Relaxed structures from a DFT study of Sn(NMe2)4 adsorbed on amorphous SiO2 with 4.1 OH per nm²

They can include metastable forms and reference structures, such as a clean host or a free molecule. Learned potentials proposed many of the starting structures, and made any amorphous part.

A slab (C8H36N4O60Si29Sn), relaxed in r2SCAN+rVV10 with the first 34 atoms held:
138
Lattice="12.0481 0 0 -0.1842 12.0409 0 0 0 35" pbc="T T F"
H 6.495 8.504 5
H 1.397 2.37 5.221
H 5.891 4.253 5.189
H 11.44 11.547 5.236
O 0.269 11.591 5.618
O 0.771 2.226 5.933
O 8.161 3.645 6.092
H 10.633 4.226 6.212
Si 6.606 3.958 6.436
Si 6.571 8.685 6.449
Si 0.771 0.764 6.654
O 7.192 10.182 6.744
H 2.94 4.14 6.884
Si 9.444 3.98 7.027
O 5.941 2.668 7.147
O 7.549 7.546 7.092
O 5.076 8.57 7.086
O 2.237 0.405 7.21
O 6.488 5.182 7.481
O 9.145 0.083 7.704
O 11.695 0.874 7.784
O 9.067 5.368 7.81
O 3.884 10.753 7.875
O 9.703 2.679 7.951
Si 7.654 6.183 7.968
Si 7.948 10.878 8
Si 3.326 0.06 8.346
Si 10.2 1.178 8.301
Si 4.285 9.267 8.312
O 8.806 9.659 8.647
O 2.967 8.441 8.835
O 6.863 11.426 9.101
O 5.329 9.28 9.562
O 2.308 11.819 9.685
Si 3.026 4.305 8.322
O 3.062 5.901 8.44
O 4.474 1.159 8.661
Si 5.366 2.511 8.666
O 4.379 3.736 8.995
O 1.796 3.625 9.13
O 7.317 6.419 9.534
Si 2.858 7.015 9.561
O 6.534 2.62 9.798
O 10.352 1.106 9.905
O 1.407 6.752 10.233
Si 9.181 9.477 10.223
O 11.727 3.286 10.534
O 10.651 10.032 10.533
Si 1.293 3.328 10.64
O 4.13 7.032 10.584
O 8.997 7.96 10.709
Si 7.098 11.499 10.708
O 9.039 3.187 10.782
Si 10.452 2.376 10.918
Si 4.968 8.399 10.912
O 7.971 0.865 11.034
Si 7.607 2.437 11.002
Si 7.661 7.072 10.967
Si 1.995 0.286 11.126
O 8.144 10.349 11.11
O 1.955 1.924 11.167
O 0.317 11.809 11.385
O 6.407 7.982 11.499
O 1.699 4.575 11.631
Si 1.167 6.129 11.721
O 5.853 11.367 11.737
Si 11.393 10.613 11.846
O 3.995 9.263 11.866
O 7.945 6.027 12.157
O 11.714 6.163 12.31
O 2.75 11.619 12.251
O 10.735 1.865 12.418
O 0.19 9.357 12.405
O 7.09 2.769 12.499
O 1.962 7.223 12.644
O 10.348 11.283 12.914
Si 3.358 10.279 12.951
H 4.25 5.57 13.142
H 3.744 3.907 13.435
Si 1.145 8.453 13.357
Si 5.932 11.315 13.389
Si 10.297 0.759 13.514
H 1.61 2.962 13.545
H 7.984 10.42 13.524
H 1.344 1.222 13.721
Si 8.314 6.405 13.714
O 9.734 7.202 13.695
O 8.731 1.01 13.817
H 2.983 1.858 13.827
Si 7.358 1.897 13.871
C 4.121 4.806 13.919
Si 11.209 6.525 13.852
O 2.274 9.495 13.876
O 7.097 10.292 13.882
O 4.541 10.722 13.945
O 6.202 0.767 13.979
C 1.936 2.07 14.08
H 7.017 8.198 14.152
H 5.112 4.594 14.344
O 7.147 7.275 14.411
O 0.176 7.714 14.424
O 8.531 5.045 14.581
H 3.82 7.295 14.726
H 9.509 4.93 14.775
O 11.148 5.245 14.783
O 11.162 0.892 14.868
N 3.168 5.319 14.908
H 11.787 1.613 15.044
H 7.663 3.731 15.036
O 7.24 2.846 15.154
N 1.705 2.234 15.513
C 3.706 6.539 15.511
H 11.959 4.985 15.878
H 1.492 0.2 15.952
H 3.173 0.755 16.026
H 4.696 6.399 15.967
C 2.134 1.038 16.246
Sn 2.371 4.016 16.249
H 3.026 6.946 16.265
H 0.906 6.922 16.685
H 4.798 2.559 16.839
N 0.493 4.866 16.844
H 11.77 2.94 17.215
H 2.038 1.19 17.322
C 0.489 6.229 17.412
H 5.43 4.052 17.541
H 11.502 6.527 17.6
C 4.745 3.209 17.716
C 11.77 3.924 17.681
H 10.739 4.277 17.758
N 3.367 3.623 17.986
H 1.048 6.278 18.347
H 5.129 2.638 18.569
H 0.152 3.851 18.683
H 3.851 5.466 18.984
C 3.295 4.524 19.121
H 2.259 4.767 19.359
H 3.72 4.025 20.002

A slab (C8H36N4O60Si29Sn), relaxed in r2SCAN+rVV10 with the first 34 atoms held:
138
Lattice="12.0481 0 0 -0.1842 12.0409 0 0 0 35" pbc="T T F"
H 6.495 8.504 5
H 1.397 2.37 5.221
H 5.891 4.253 5.189
H 11.44 11.547 5.236
O 0.269 11.591 5.618
O 0.771 2.226 5.933
O 8.161 3.645 6.092
H 10.633 4.226 6.212
Si 6.606 3.958 6.436
Si 6.571 8.685 6.449
Si 0.771 0.764 6.654
O 7.192 10.182 6.744
H 2.94 4.14 6.884
Si 9.444 3.98 7.027
O 5.941 2.668 7.147
O 7.549 7.546 7.092
O 5.076 8.57 7.086
O 2.237 0.405 7.21
O 6.488 5.182 7.481
O 9.145 0.083 7.704
O 11.695 0.874 7.784
O 9.067 5.368 7.81
O 3.884 10.753 7.875
O 9.703 2.679 7.951
Si 7.654 6.183 7.968
Si 7.948 10.878 8
Si 3.326 0.06 8.346
Si 10.2 1.178 8.301
Si 4.285 9.267 8.312
O 8.806 9.659 8.647
O 2.967 8.441 8.835
O 6.863 11.426 9.101
O 5.329 9.28 9.562
O 2.308 11.819 9.685
Si 3.012 4.283 8.327
O 2.973 5.877 8.476
O 4.468 1.166 8.661
Si 5.366 2.515 8.667
O 4.387 3.75 8.988
O 1.809 3.537 9.122
O 7.319 6.413 9.537
Si 2.83 7.022 9.573
O 6.539 2.612 9.793
O 10.36 1.098 9.903
Si 9.192 9.468 10.217
O 1.379 6.821 10.276
O 10.674 9.995 10.522
Si 1.302 3.304 10.644
O 11.734 3.281 10.551
O 4.122 7.022 10.57
O 8.999 7.953 10.708
Si 7.109 11.491 10.703
O 9.047 3.178 10.773
Si 10.458 2.362 10.924
Si 4.961 8.387 10.901
O 7.975 0.856 11.039
Si 7.615 2.43 10.996
Si 7.659 7.071 10.969
Si 2.001 0.274 11.141
O 8.162 10.346 11.102
O 1.941 1.91 11.227
O 0.334 11.768 11.399
O 6.401 7.98 11.491
O 1.733 4.591 11.57
Si 1.176 6.124 11.735
O 5.86 11.333 11.722
O 3.965 9.251 11.836
Si 11.388 10.586 11.847
O 7.953 6.045 12.173
O 2.76 11.625 12.281
O 10.736 1.842 12.415
O 11.745 6.083 12.397
O 0.178 9.328 12.434
O 7.103 2.762 12.49
O 1.967 7.189 12.696
Si 3.374 10.264 12.94
O 10.312 11.259 12.875
Si 1.154 8.44 13.381
Si 5.965 11.287 13.37
Si 10.324 0.736 13.534
H 8.034 10.432 13.486
H 0.709 2.784 13.69
Si 8.287 6.448 13.73
O 9.749 7.175 13.739
O 8.763 1.047 13.855
Si 7.363 1.896 13.866
Si 11.22 6.526 13.906
O 2.28 9.498 13.881
O 7.153 10.284 13.854
O 4.582 10.668 13.924
O 6.234 0.733 13.957
H 1.685 4.232 13.985
H 7.071 8.319 14.124
C 1.378 3.27 14.401
O 7.16 7.39 14.38
H 2.289 2.669 14.504
O 0.19 7.704 14.462
O 8.402 5.095 14.628
O 11.31 0.798 14.778
H 9.329 4.929 14.907
O 11.086 5.282 14.902
H 1.327 0.124 14.99
H 7.518 3.753 15.029
O 7.137 2.852 15.125
H 11.745 4.497 15.228
N 0.683 3.497 15.67
H 3.342 11.634 15.726
H 3.28 1.347 15.806
N 1.51 0.195 15.988
C 2.955 0.388 16.208
H 1.605 5.317 16.169
H 1.518 10.146 16.342
H -0.148 10.762 16.285
H 9.229 0.217 16.425
Sn 11.852 1.787 16.495
C 1.517 4.302 16.573
C 0.868 10.98 16.615
H 2.531 3.898 16.674
H 7.943 1.377 16.774
N 9.873 2.181 16.826
C 8.957 1.073 17.047
H 3.162 0.365 17.274
H 8.534 3.658 17.437
H 10.23 4.153 17.462
H 1.062 4.359 17.561
C 9.552 3.319 17.666
H 0.878 11.107 17.699
H 8.922 0.733 18.096
H 2.442 2.284 18.189
N 0.414 1.79 18.466
H 9.591 3.107 18.747
C 1.779 1.846 18.932
H 10.574 1.144 19.114
H 2.182 0.857 19.212
C 11.599 1.207 19.471
H 11.919 0.194 19.769
H 1.84 2.473 19.834
H 11.599 1.824 20.381

The free adsorbate (C8H24N4Sn), relaxed in r2SCAN+rVV10:
37
C8H24N4Sn
Sn -0.004 0.004 0.004
C 1.006 2.604 -1.1
N -0.134 1.98 -0.455
C -0.77 2.866 0.501
H 1.753 2.979 -0.383
H 0.677 3.462 -1.702
H 1.505 1.9 -1.768
H -1.581 2.355 1.023
H -1.196 3.737 -0.016
H -0.07 3.252 1.26
C -2.053 -1.786 1.267
N -1.85 -0.457 0.72
C -3.006 0.004 -0.027
H -1.15 -2.14 1.767
H -2.328 -2.528 0.499
H -2.865 -1.771 2.007
H -3.869 0.115 0.642
H -2.809 0.975 -0.484
H -3.304 -0.692 -0.828
C 2.686 -0.632 1.175
N 1.261 -0.679 1.441
C 0.955 -0.369 2.825
H 3.203 -1.413 1.749
H 2.886 -0.806 0.116
H 3.143 0.331 1.453
H 1.382 -1.135 3.487
H -0.124 -0.35 2.987
H 1.363 0.602 3.148
C 1.042 -2.252 -1.674
N 0.718 -0.838 -1.7
C 0.14 -0.434 -2.967
H 1.419 -2.543 -0.691
H 1.823 -2.477 -2.413
H 0.178 -2.894 -1.909
H -0.154 0.617 -2.939
H -0.748 -1.027 -3.242
H 0.874 -0.557 -3.775
